Relaxed structures from a DFT study of an adlayer of CN on Si-terminated TaSi2(10-12)

They can include metastable forms and reference structures, such as a clean host or a free molecule. Learned potentials proposed many of the starting structures, and made any amorphous part.

A slab (CNSi60Ta27), relaxed in rev-vdW-DF2 with the first 45 atoms held:
89
Lattice="14.3049 0 0 -4.6427 10.6756 0 0 0 25" pbc="T T F"
Si 10.787 1.638 6
Si 6.519 2.264 6.038
Si -0.298 5.197 6
Si 9.74 5.822 6.038
Si 2.923 8.755 6
Si -1.344 9.381 6.038
Si 13.721 0.529 6.488
Si 2.636 4.087 6.488
Si 5.857 7.646 6.488
Ta 8.317 0.564 6.88
Si 4.068 1.101 6.86
Ta 11.538 4.123 6.88
Si 7.289 4.66 6.86
Ta 0.454 7.681 6.88
Si 10.509 8.218 6.86
Ta 0.257 3.004 7.31
Ta 3.478 6.563 7.31
Ta 6.698 10.121 7.31
Ta 1.67 0.107 7.74
Ta 4.891 3.665 7.74
Ta 8.112 7.224 7.74
Si 9.069 3.049 7.759
Si -2.015 6.607 7.759
Si 1.205 10.166 7.759
Si 12.182 1.921 8.132
Si 1.098 5.48 8.132
Si 4.319 9.038 8.132
Si 6.761 2.045 8.581
Si 2.493 2.671 8.62
Si 9.981 5.604 8.581
Si 5.714 6.229 8.62
Si -1.103 9.162 8.581
Si 8.935 9.788 8.62
Si 9.695 0.936 9.069
Si -1.389 4.494 9.069
Si 1.831 8.053 9.069
Si 0.042 1.508 9.442
Si 3.263 5.067 9.442
Si 6.483 8.625 9.442
Ta 4.291 0.971 9.461
Ta 7.512 4.53 9.461
Ta 10.733 8.088 9.461
Ta 10.536 3.411 9.891
Ta -0.548 6.97 9.891
Ta 2.672 10.528 9.891
Ta 11.944 0.507 10.314
Si 5.066 3.445 10.309
Ta 0.866 4.055 10.338
Si 8.264 7 10.301
Ta 4.084 7.626 10.301
Si -2.828 10.565 10.334
Si 8.175 2.324 10.696
Si 11.396 5.886 10.694
Si 0.335 9.416 10.684
Si 2.785 2.505 11.125
Si 12.776 3.112 11.212
Si 5.941 6.014 11.243
Si 1.672 6.634 11.191
Si 9.164 9.559 11.207
Si 4.92 10.201 11.175
Si 5.643 1.329 11.709
Si 8.872 4.911 11.707
Si -2.223 8.501 11.733
Ta 0.287 1.403 12.026
Ta 3.534 5.001 12.007
Ta 6.72 8.52 12.035
Si 10.388 1.918 12.167
Si -0.727 5.473 12.24
Si 2.532 9.06 12.198
Ta 6.568 3.782 12.388
Ta 9.764 7.326 12.359
Ta 3.22 0.319 12.492
Ta 7.893 0.906 12.842
Ta 11.118 4.463 12.838
Si 4.341 7.419 12.936
Ta 0.043 8.053 12.854
Si 12.318 0.15 12.984
Si 1.244 4.151 12.991
Si 4.274 2.775 13.184
Si 7.377 6.221 13.233
Si -3.88 9.694 13.322
C 2.037 1.643 13.558
Si 12.497 2.447 13.589
Si 8.868 3.291 13.611
Si 1.941 6.502 13.627
Si -2.218 6.869 13.631
Si 4.893 9.784 13.58
Si 0.975 10.437 13.637
N 1.176 2.539 13.849

A slab (CNSi60Ta27), relaxed in rev-vdW-DF2 with the first 45 atoms held:
89
Lattice="14.3049 0 0 -4.6427 10.6756 0 0 0 25" pbc="T T F"
Si 10.787 1.638 6
Si 6.519 2.264 6.038
Si -0.298 5.197 6
Si 9.74 5.822 6.038
Si 2.923 8.755 6
Si -1.344 9.381 6.038
Si 13.721 0.529 6.488
Si 2.636 4.087 6.488
Si 5.857 7.646 6.488
Ta 8.317 0.564 6.88
Si 4.068 1.101 6.86
Ta 11.538 4.123 6.88
Si 7.289 4.66 6.86
Ta 0.454 7.681 6.88
Si 10.509 8.218 6.86
Ta 0.257 3.004 7.31
Ta 3.478 6.563 7.31
Ta 6.698 10.121 7.31
Ta 1.67 0.107 7.74
Ta 4.891 3.665 7.74
Ta 8.112 7.224 7.74
Si 9.069 3.049 7.759
Si -2.015 6.607 7.759
Si 1.205 10.166 7.759
Si 12.182 1.921 8.132
Si 1.098 5.48 8.132
Si 4.319 9.038 8.132
Si 6.761 2.045 8.581
Si 2.493 2.671 8.62
Si 9.981 5.604 8.581
Si 5.714 6.229 8.62
Si -1.103 9.162 8.581
Si 8.935 9.788 8.62
Si 9.695 0.936 9.069
Si -1.389 4.494 9.069
Si 1.831 8.053 9.069
Si 0.042 1.508 9.442
Si 3.263 5.067 9.442
Si 6.483 8.625 9.442
Ta 4.291 0.971 9.461
Ta 7.512 4.53 9.461
Ta 10.733 8.088 9.461
Ta 10.536 3.411 9.891
Ta -0.548 6.97 9.891
Ta 2.672 10.528 9.891
Ta 11.949 0.513 10.3
Si 5.037 3.436 10.306
Ta 0.864 4.071 10.296
Si 8.281 7.007 10.338
Ta 4.083 7.643 10.299
Si -2.821 10.55 10.317
Si 8.179 2.316 10.715
Si 11.393 5.889 10.706
Si 0.307 9.448 10.694
Si 12.782 3.058 11.147
Si 5.911 6.013 11.197
Si 1.698 6.635 11.154
Si 4.914 10.195 11.186
Si 2.692 2.45 11.259
Si 9.132 9.552 11.265
Si 8.86 4.865 11.61
Si 5.644 1.359 11.723
Si -2.235 8.447 11.745
Ta 0.277 1.394 12.03
Ta 3.504 4.961 12.023
Ta 6.72 8.514 12.028
Si -0.678 5.475 12.177
Si 2.535 9.042 12.214
Si 10.389 1.938 12.25
Ta 3.312 0.219 12.396
Ta 6.501 3.813 12.392
Ta 9.73 7.269 12.561
Ta 11.117 4.499 12.841
Ta 0.066 8.034 12.822
Si 12.179 0.271 12.94
Ta 7.908 0.887 12.852
Si 1.119 3.853 12.93
Si 4.345 7.372 12.941
Si 4.137 2.66 13.239
Si -3.715 9.803 13.24
Si 7.22 6.232 13.257
Si 12.823 2.696 13.564
Si 8.726 3.313 13.615
Si 1.746 6.263 13.562
Si 4.872 9.725 13.596
Si 0.997 10.44 13.634
Si -2.095 6.863 13.674
C 9.575 5.819 14.064
N 9.627 4.641 14.547

A slab (CNSi60Ta27), relaxed in rev-vdW-DF2 with the first 45 atoms held:
89
Lattice="14.3049 0 0 -4.6427 10.6756 0 0 0 25" pbc="T T F"
Si 10.787 1.638 6
Si 6.519 2.264 6.038
Si -0.298 5.197 6
Si 9.74 5.822 6.038
Si 2.923 8.755 6
Si -1.344 9.381 6.038
Si 13.721 0.529 6.488
Si 2.636 4.087 6.488
Si 5.857 7.646 6.488
Ta 8.317 0.564 6.88
Si 4.068 1.101 6.86
Ta 11.538 4.123 6.88
Si 7.289 4.66 6.86
Ta 0.454 7.681 6.88
Si 10.509 8.218 6.86
Ta 0.257 3.004 7.31
Ta 3.478 6.563 7.31
Ta 6.698 10.121 7.31
Ta 1.67 0.107 7.74
Ta 4.891 3.665 7.74
Ta 8.112 7.224 7.74
Si 9.069 3.049 7.759
Si -2.015 6.607 7.759
Si 1.205 10.166 7.759
Si 12.182 1.921 8.132
Si 1.098 5.48 8.132
Si 4.319 9.038 8.132
Si 6.761 2.045 8.581
Si 2.493 2.671 8.62
Si 9.981 5.604 8.581
Si 5.714 6.229 8.62
Si -1.103 9.162 8.581
Si 8.935 9.788 8.62
Si 9.695 0.936 9.069
Si -1.389 4.494 9.069
Si 1.831 8.053 9.069
Si 0.042 1.508 9.442
Si 3.263 5.067 9.442
Si 6.483 8.625 9.442
Ta 4.291 0.971 9.461
Ta 7.512 4.53 9.461
Ta 10.733 8.088 9.461
Ta 10.536 3.411 9.891
Ta -0.548 6.97 9.891
Ta 2.672 10.528 9.891
Ta 11.944 0.505 10.316
Si 5.07 3.449 10.321
Ta 0.865 4.071 10.294
Si 8.254 7 10.305
Ta 4.08 7.628 10.292
Si -2.822 10.559 10.349
Si 8.177 2.32 10.698
Si 11.408 5.874 10.687
Si 0.336 9.425 10.673
Si 2.786 2.504 11.147
Si 9.207 9.57 11.126
Si 12.793 3.048 11.173
Si 1.676 6.633 11.158
Si 4.915 10.183 11.17
Si 5.923 6.017 11.268
Si 5.651 1.347 11.748
Si 8.86 4.902 11.722
Si -2.23 8.475 11.712
Ta 3.484 4.986 12.024
Ta 6.755 8.525 12.049
Ta 0.386 1.359 12.205
Si 10.377 1.952 12.182
Si -0.724 5.502 12.201
Si 2.553 9.036 12.188
Ta 3.352 0.268 12.375
Ta 6.549 3.778 12.419
Ta 9.747 7.302 12.371
Ta 7.918 0.911 12.848
Ta 11.141 4.458 12.822
Ta 0.038 8.048 12.834
Si 1.064 3.945 12.902
Si 4.37 7.419 12.928
Si 12.166 0.301 12.982
Si 4.157 2.787 13.24
Si 7.354 6.192 13.268
Si 9.507 9.581 13.499
C 1.89 1.471 13.624
Si 12.744 2.646 13.625
Si 8.874 3.309 13.628
Si 1.765 6.319 13.588
Si -2.224 6.873 13.629
Si 4.966 9.82 13.587
Si 1.051 10.373 13.619
N 3.036 1.64 14.177

A slab (CNSi60Ta27), relaxed in rev-vdW-DF2 with the first 45 atoms held:
89
Lattice="14.3049 0 0 -4.6427 10.6756 0 0 0 25" pbc="T T F"
Si 10.787 1.638 6
Si 6.519 2.264 6.038
Si -0.298 5.197 6
Si 9.74 5.822 6.038
Si 2.923 8.755 6
Si -1.344 9.381 6.038
Si 13.721 0.529 6.488
Si 2.636 4.087 6.488
Si 5.857 7.646 6.488
Ta 8.317 0.564 6.88
Si 4.068 1.101 6.86
Ta 11.538 4.123 6.88
Si 7.289 4.66 6.86
Ta 0.454 7.681 6.88
Si 10.509 8.218 6.86
Ta 0.257 3.004 7.31
Ta 3.478 6.563 7.31
Ta 6.698 10.121 7.31
Ta 1.67 0.107 7.74
Ta 4.891 3.665 7.74
Ta 8.112 7.224 7.74
Si 9.069 3.049 7.759
Si -2.015 6.607 7.759
Si 1.205 10.166 7.759
Si 12.182 1.921 8.132
Si 1.098 5.48 8.132
Si 4.319 9.038 8.132
Si 6.761 2.045 8.581
Si 2.493 2.671 8.62
Si 9.981 5.604 8.581
Si 5.714 6.229 8.62
Si -1.103 9.162 8.581
Si 8.935 9.788 8.62
Si 9.695 0.936 9.069
Si -1.389 4.494 9.069
Si 1.831 8.053 9.069
Si 0.042 1.508 9.442
Si 3.263 5.067 9.442
Si 6.483 8.625 9.442
Ta 4.291 0.971 9.461
Ta 7.512 4.53 9.461
Ta 10.733 8.088 9.461
Ta 10.536 3.411 9.891
Ta -0.548 6.97 9.891
Ta 2.672 10.528 9.891
Ta 11.947 0.514 10.304
Si 5.055 3.457 10.325
Ta 0.854 4.075 10.285
Si 8.267 7.003 10.309
Ta 4.089 7.626 10.304
Si -2.818 10.563 10.313
Si 8.177 2.321 10.727
Si 11.394 5.894 10.689
Si 0.312 9.448 10.701
Si 4.93 10.167 11.145
Si 2.686 2.459 11.218
Si 12.776 3.07 11.155
Si 1.697 6.624 11.164
Si 5.928 6.003 11.262
Si 9.148 9.581 11.266
Si 5.641 1.357 11.638
Si 8.877 4.917 11.698
Si -2.219 8.488 11.719
Ta 0.287 1.41 12.022
Ta 3.5 4.948 12.035
Ta 6.735 8.515 12.026
Si 10.399 1.927 12.214
Si -0.683 5.475 12.194
Si 2.574 9.007 12.203
Ta 3.32 0.256 12.396
Ta 9.762 7.349 12.382
Ta 6.544 3.762 12.467
Ta 11.156 4.484 12.819
Ta 0.045 7.998 12.828
Si 12.204 0.292 12.943
Ta 7.889 0.945 12.923
Si 1.108 3.812 12.924
Si 4.375 7.339 12.962
Si -3.699 9.785 13.25
Si 4.143 2.712 13.348
Si 7.381 6.227 13.254
Si 0.957 10.332 13.534
Si 12.821 2.696 13.565
Si 1.662 6.168 13.57
Si -2.218 6.874 13.617
Si 4.909 9.737 13.565
Si 8.947 3.393 13.665
C 6.673 2.058 14.184
N 5.711 2.819 14.424

A slab (CNSi60Ta27), relaxed in rev-vdW-DF2 with the first 45 atoms held:
89
Lattice="14.3049 0 0 -4.6427 10.6756 0 0 0 25" pbc="T T F"
Si 10.787 1.638 6
Si 6.519 2.264 6.038
Si -0.298 5.197 6
Si 9.74 5.822 6.038
Si 2.923 8.755 6
Si -1.344 9.381 6.038
Si 13.721 0.529 6.488
Si 2.636 4.087 6.488
Si 5.857 7.646 6.488
Ta 8.317 0.564 6.88
Si 4.068 1.101 6.86
Ta 11.538 4.123 6.88
Si 7.289 4.66 6.86
Ta 0.454 7.681 6.88
Si 10.509 8.218 6.86
Ta 0.257 3.004 7.31
Ta 3.478 6.563 7.31
Ta 6.698 10.121 7.31
Ta 1.67 0.107 7.74
Ta 4.891 3.665 7.74
Ta 8.112 7.224 7.74
Si 9.069 3.049 7.759
Si -2.015 6.607 7.759
Si 1.205 10.166 7.759
Si 12.182 1.921 8.132
Si 1.098 5.48 8.132
Si 4.319 9.038 8.132
Si 6.761 2.045 8.581
Si 2.493 2.671 8.62
Si 9.981 5.604 8.581
Si 5.714 6.229 8.62
Si -1.103 9.162 8.581
Si 8.935 9.788 8.62
Si 9.695 0.936 9.069
Si -1.389 4.494 9.069
Si 1.831 8.053 9.069
Si 0.042 1.508 9.442
Si 3.263 5.067 9.442
Si 6.483 8.625 9.442
Ta 4.291 0.971 9.461
Ta 7.512 4.53 9.461
Ta 10.733 8.088 9.461
Ta 10.536 3.411 9.891
Ta -0.548 6.97 9.891
Ta 2.672 10.528 9.891
Ta 11.948 0.516 10.294
Si 5.038 3.445 10.314
Ta 0.866 4.074 10.302
Si 8.279 7.012 10.319
Ta 4.09 7.63 10.294
Si -2.816 10.563 10.308
Si 8.191 2.318 10.687
Si 11.404 5.88 10.694
Si 0.316 9.441 10.692
Si 2.702 2.451 11.234
Si 12.781 3.088 11.173
Si 1.69 6.647 11.177
Si 4.903 10.206 11.166
Si 5.912 6.013 11.314
Si 9.149 9.581 11.251
Si 5.644 1.348 11.716
Si -2.199 8.485 11.706
Si 8.856 4.913 11.76
Ta 0.291 1.411 12.022
Ta 3.495 4.971 12.023
Ta 6.712 8.563 12
Si 10.426 1.91 12.175
Si -0.674 5.482 12.206
Si 2.53 9.041 12.203
Ta 3.328 0.229 12.381
Ta 6.55 3.74 12.424
Ta 9.805 7.355 12.376
Ta 7.917 0.906 12.838
Ta 11.136 4.472 12.843
Ta 0.053 8.035 12.839
Si 12.22 0.273 12.939
Si 1.133 3.824 12.946
Si 4.31 7.397 12.935
Si 4.104 2.663 13.24
Si -3.71 9.785 13.238
Si 7.49 6.469 13.262
Si 12.77 2.646 13.577
Si 8.942 3.212 13.623
Si 1.658 6.189 13.581
Si -2.203 6.873 13.611
Si 4.918 9.771 13.578
Si 1.006 10.425 13.622
C 6.652 4.841 14.243
N 6.926 5.806 14.94

A slab (C4N4Si60Ta27), relaxed in rev-vdW-DF2 with the first 45 atoms held:
95
Lattice="14.3049 0 0 -4.6427 10.6756 0 0 0 25" pbc="T T F"
Si 10.787 1.638 6
Si 6.519 2.264 6.038
Si -0.298 5.197 6
Si 9.74 5.822 6.038
Si 2.923 8.755 6
Si -1.344 9.381 6.038
Si 13.721 0.529 6.488
Si 2.636 4.087 6.488
Si 5.857 7.646 6.488
Ta 8.317 0.564 6.88
Si 4.068 1.101 6.86
Ta 11.538 4.123 6.88
Si 7.289 4.66 6.86
Ta 0.454 7.681 6.88
Si 10.509 8.218 6.86
Ta 0.257 3.004 7.31
Ta 3.478 6.563 7.31
Ta 6.698 10.121 7.31
Ta 1.67 0.107 7.74
Ta 4.891 3.665 7.74
Ta 8.112 7.224 7.74
Si 9.069 3.049 7.759
Si -2.015 6.607 7.759
Si 1.205 10.166 7.759
Si 12.182 1.921 8.132
Si 1.098 5.48 8.132
Si 4.319 9.038 8.132
Si 6.761 2.045 8.581
Si 2.493 2.671 8.62
Si 9.981 5.604 8.581
Si 5.714 6.229 8.62
Si -1.103 9.162 8.581
Si 8.935 9.788 8.62
Si 9.695 0.936 9.069
Si -1.389 4.494 9.069
Si 1.831 8.053 9.069
Si 0.042 1.508 9.442
Si 3.263 5.067 9.442
Si 6.483 8.625 9.442
Ta 4.291 0.971 9.461
Ta 7.512 4.53 9.461
Ta 10.733 8.088 9.461
Ta 10.536 3.411 9.891
Ta -0.548 6.97 9.891
Ta 2.672 10.528 9.891
Ta 11.947 0.503 10.325
Si 5.032 3.45 10.343
Ta 0.867 4.072 10.314
Si 8.282 7.025 10.328
Ta 4.091 7.631 10.291
Si -2.834 10.561 10.335
Si 8.181 2.309 10.73
Si 11.373 5.891 10.689
Si 0.308 9.438 10.672
Si 4.92 10.153 11.136
Si 2.706 2.444 11.229
Si 12.77 3.051 11.165
Si 5.907 5.972 11.212
Si 1.701 6.612 11.178
Si 9.144 9.551 11.324
Si 5.67 1.339 11.607
Si 8.853 4.885 11.613
Si -2.212 8.416 11.701
Ta 0.272 1.399 12.037
Ta 3.522 4.955 12.035
Ta 6.687 8.462 12.024
Si -0.733 5.538 12.141
Si 2.528 9.058 12.128
Si 10.39 1.953 12.227
Ta 3.364 0.201 12.399
Ta 6.538 3.758 12.447
Ta 9.714 7.266 12.56
Ta 11.103 4.519 12.815
Ta 0.077 8.03 12.799
Ta 7.883 0.949 12.942
Si 11.843 0.175 13.017
Si 0.717 3.855 13.014
Si 4.264 7.469 12.956
Si 7.214 6.211 13.289
Si -3.544 9.876 13.452
Si 4.043 2.494 13.606
Si 8.831 3.361 13.622
Si 4.943 9.788 13.61
Si 0.978 10.335 13.59
Si 12.902 2.901 13.742
Si 1.973 6.518 13.728
Si -2.103 6.87 13.702
C 13.242 1.031 13.898
C 2.178 4.638 13.88
N 3.391 4.056 14.028
N 0.194 0.57 14.088
C 9.596 5.843 14.079
C 6.641 2.028 14.172
N 5.662 2.782 14.386
N 9.673 4.681 14.6

A slab (C4N4Si60Ta27), relaxed in rev-vdW-DF2 with the first 45 atoms held:
95
Lattice="14.3049 0 0 -4.6427 10.6756 0 0 0 25" pbc="T T F"
Si 10.787 1.638 6
Si 6.519 2.264 6.038
Si -0.298 5.197 6
Si 9.74 5.822 6.038
Si 2.923 8.755 6
Si -1.344 9.381 6.038
Si 13.721 0.529 6.488
Si 2.636 4.087 6.488
Si 5.857 7.646 6.488
Ta 8.317 0.564 6.88
Si 4.068 1.101 6.86
Ta 11.538 4.123 6.88
Si 7.289 4.66 6.86
Ta 0.454 7.681 6.88
Si 10.509 8.218 6.86
Ta 0.257 3.004 7.31
Ta 3.478 6.563 7.31
Ta 6.698 10.121 7.31
Ta 1.67 0.107 7.74
Ta 4.891 3.665 7.74
Ta 8.112 7.224 7.74
Si 9.069 3.049 7.759
Si -2.015 6.607 7.759
Si 1.205 10.166 7.759
Si 12.182 1.921 8.132
Si 1.098 5.48 8.132
Si 4.319 9.038 8.132
Si 6.761 2.045 8.581
Si 2.493 2.671 8.62
Si 9.981 5.604 8.581
Si 5.714 6.229 8.62
Si -1.103 9.162 8.581
Si 8.935 9.788 8.62
Si 9.695 0.936 9.069
Si -1.389 4.494 9.069
Si 1.831 8.053 9.069
Si 0.042 1.508 9.442
Si 3.263 5.067 9.442
Si 6.483 8.625 9.442
Ta 4.291 0.971 9.461
Ta 7.512 4.53 9.461
Ta 10.733 8.088 9.461
Ta 10.536 3.411 9.891
Ta -0.548 6.97 9.891
Ta 2.672 10.528 9.891
Ta 11.936 0.509 10.314
Si 5.029 3.446 10.311
Ta 0.873 4.063 10.317
Si 8.284 7.021 10.334
Ta 4.086 7.646 10.298
Si -2.827 10.575 10.334
Si 8.191 2.318 10.695
Si 11.375 5.891 10.695
Si 0.31 9.436 10.697
Si 12.777 3.045 11.165
Si 5.914 5.993 11.199
Si 1.716 6.591 11.155
Si 9.114 9.548 11.246
Si 4.901 10.185 11.169
Si 2.699 2.44 11.316
Si 5.701 1.327 11.61
Si 8.857 4.875 11.616
Si -2.217 8.43 11.641
Ta 0.274 1.383 12.044
Ta 3.539 4.967 12.035
Ta 6.68 8.463 12.016
Si -0.684 5.507 12.132
Si 10.36 1.97 12.236
Si 2.495 9.102 12.176
Ta 3.341 0.173 12.43
Ta 6.532 3.78 12.369
Ta 9.724 7.284 12.585
Ta 7.917 0.919 12.842
Ta 11.099 4.5 12.826
Ta 0.062 8.088 12.882
Si 11.818 0.167 13
Si 0.762 3.825 13.038
Si 4.266 7.49 12.958
Si 7.209 6.188 13.291
Si 4.302 2.685 13.415
Si -3.702 9.719 13.538
Si 8.721 3.32 13.642
Si 4.927 9.796 13.628
Si 12.915 2.869 13.733
Si 1.988 6.521 13.718
Si -2.124 6.746 13.666
Si 1.034 10.588 13.678
C 13.23 0.997 13.874
C 2.22 4.64 13.913
N 3.444 4.087 14.042
N 0.174 0.512 14.088
C 9.535 5.824 14.057
C -1.123 9.186 14.155
N -2.113 9.93 14.401
N 9.631 4.642 14.543

A slab (C4N4Si60Ta27), relaxed in rev-vdW-DF2 with the first 45 atoms held:
95
Lattice="14.3049 0 0 -4.6427 10.6756 0 0 0 25" pbc="T T F"
Si 10.787 1.638 6
Si 6.519 2.264 6.038
Si -0.298 5.197 6
Si 9.74 5.822 6.038
Si 2.923 8.755 6
Si -1.344 9.381 6.038
Si 13.721 0.529 6.488
Si 2.636 4.087 6.488
Si 5.857 7.646 6.488
Ta 8.317 0.564 6.88
Si 4.068 1.101 6.86
Ta 11.538 4.123 6.88
Si 7.289 4.66 6.86
Ta 0.454 7.681 6.88
Si 10.509 8.218 6.86
Ta 0.257 3.004 7.31
Ta 3.478 6.563 7.31
Ta 6.698 10.121 7.31
Ta 1.67 0.107 7.74
Ta 4.891 3.665 7.74
Ta 8.112 7.224 7.74
Si 9.069 3.049 7.759
Si -2.015 6.607 7.759
Si 1.205 10.166 7.759
Si 12.182 1.921 8.132
Si 1.098 5.48 8.132
Si 4.319 9.038 8.132
Si 6.761 2.045 8.581
Si 2.493 2.671 8.62
Si 9.981 5.604 8.581
Si 5.714 6.229 8.62
Si -1.103 9.162 8.581
Si 8.935 9.788 8.62
Si 9.695 0.936 9.069
Si -1.389 4.494 9.069
Si 1.831 8.053 9.069
Si 0.042 1.508 9.442
Si 3.263 5.067 9.442
Si 6.483 8.625 9.442
Ta 4.291 0.971 9.461
Ta 7.512 4.53 9.461
Ta 10.733 8.088 9.461
Ta 10.536 3.411 9.891
Ta -0.548 6.97 9.891
Ta 2.672 10.528 9.891
Ta 11.944 0.515 10.325
Si 5.056 3.459 10.319
Ta 0.852 4.066 10.279
Si 8.268 7.012 10.327
Ta 4.081 7.626 10.306
Si -2.821 10.556 10.348
Si 8.173 2.298 10.722
Si 11.4 5.889 10.694
Si 0.322 9.425 10.67
Si 2.775 2.484 11.134
Si 12.8 3.036 11.148
Si 1.682 6.618 11.149
Si 9.215 9.568 11.117
Si 4.945 10.133 11.186
Si 5.91 6.01 11.263
Si 8.9 4.824 11.559
Si 5.637 1.354 11.656
Si -2.254 8.487 11.758
Ta 3.456 4.907 12.021
Si 10.385 1.982 12.148
Si -0.737 5.481 12.149
Ta 6.797 8.517 12.061
Ta 0.349 1.339 12.194
Si 2.564 9.021 12.192
Ta 3.333 0.293 12.394
Ta 6.543 3.759 12.438
Ta 9.756 7.218 12.498
Ta 11.114 4.49 12.827
Ta 0.053 8.014 12.817
Ta 7.901 0.951 12.933
Si 1.043 3.924 12.893
Si 4.08 7.285 12.988
Si 12.089 0.322 13.055
Si 4.106 2.819 13.432
Si 7.331 6.15 13.395
Si 9.417 9.566 13.492
C 1.818 1.439 13.629
Si 12.814 2.714 13.616
Si 8.826 3.347 13.627
Si 1.733 6.247 13.597
Si 0.998 10.293 13.555
Si -2.115 6.878 13.67
Si 5.177 10.034 13.76
C 5.476 8.144 13.914
C 9.544 5.844 14.066
N 2.954 1.616 14.198
C 6.579 1.957 14.182
N 6.706 7.615 14.157
N 5.623 2.717 14.452
N 9.687 4.673 14.578

A slab (C4N4Si60Ta27), relaxed in rev-vdW-DF2 with the first 45 atoms held:
95
Lattice="14.3049 0 0 -4.6427 10.6756 0 0 0 25" pbc="T T F"
Si 10.787 1.638 6
Si 6.519 2.264 6.038
Si -0.298 5.197 6
Si 9.74 5.822 6.038
Si 2.923 8.755 6
Si -1.344 9.381 6.038
Si 13.721 0.529 6.488
Si 2.636 4.087 6.488
Si 5.857 7.646 6.488
Ta 8.317 0.564 6.88
Si 4.068 1.101 6.86
Ta 11.538 4.123 6.88
Si 7.289 4.66 6.86
Ta 0.454 7.681 6.88
Si 10.509 8.218 6.86
Ta 0.257 3.004 7.31
Ta 3.478 6.563 7.31
Ta 6.698 10.121 7.31
Ta 1.67 0.107 7.74
Ta 4.891 3.665 7.74
Ta 8.112 7.224 7.74
Si 9.069 3.049 7.759
Si -2.015 6.607 7.759
Si 1.205 10.166 7.759
Si 12.182 1.921 8.132
Si 1.098 5.48 8.132
Si 4.319 9.038 8.132
Si 6.761 2.045 8.581
Si 2.493 2.671 8.62
Si 9.981 5.604 8.581
Si 5.714 6.229 8.62
Si -1.103 9.162 8.581
Si 8.935 9.788 8.62
Si 9.695 0.936 9.069
Si -1.389 4.494 9.069
Si 1.831 8.053 9.069
Si 0.042 1.508 9.442
Si 3.263 5.067 9.442
Si 6.483 8.625 9.442
Ta 4.291 0.971 9.461
Ta 7.512 4.53 9.461
Ta 10.733 8.088 9.461
Ta 10.536 3.411 9.891
Ta -0.548 6.97 9.891
Ta 2.672 10.528 9.891
Ta 11.946 0.518 10.297
Si 5.032 3.447 10.335
Ta 0.857 4.064 10.31
Si 8.271 7.007 10.329
Ta 4.094 7.633 10.293
Si -2.805 10.574 10.341
Si 8.177 2.308 10.725
Si 11.393 5.882 10.706
Si 0.289 9.454 10.688
Si 4.944 10.161 11.13
Si 12.773 3.055 11.152
Si 5.916 5.987 11.212
Si 1.713 6.599 11.154
Si 9.122 9.538 11.207
Si 2.681 2.437 11.25
Si 5.65 1.315 11.638
Si 8.858 4.88 11.605
Si -2.252 8.416 11.648
Ta 0.25 1.367 12.026
Ta 3.513 4.943 12.04
Ta 6.706 8.483 12.047
Si 2.568 9.042 12.115
Si 10.411 1.932 12.211
Si -0.695 5.502 12.206
Ta 6.527 3.757 12.436
Ta 3.295 0.153 12.588
Ta 9.678 7.295 12.561
Ta 0.052 8.051 12.794
Si 12.191 0.301 12.94
Ta 7.917 0.954 12.939
Ta 11.099 4.506 12.851
Si 0.769 3.769 13.003
Si 4.269 7.454 12.954
Si 7.19 6.208 13.303
Si -3.877 9.788 13.282
Si 4.139 2.609 13.533
Si 12.803 2.693 13.604
Si 8.827 3.36 13.584
Si -2.218 6.86 13.631
Si 5.026 9.847 13.585
Si 1.089 10.309 13.62
Si 1.949 6.503 13.702
C 2.183 4.618 13.885
N 3.409 4.09 14.099
C 9.512 5.848 14.067
C -1.472 9.377 14.086
C 6.702 2.062 14.193
N 5.717 2.791 14.438
N 9.619 4.692 14.596
N -1.396 8.208 14.583
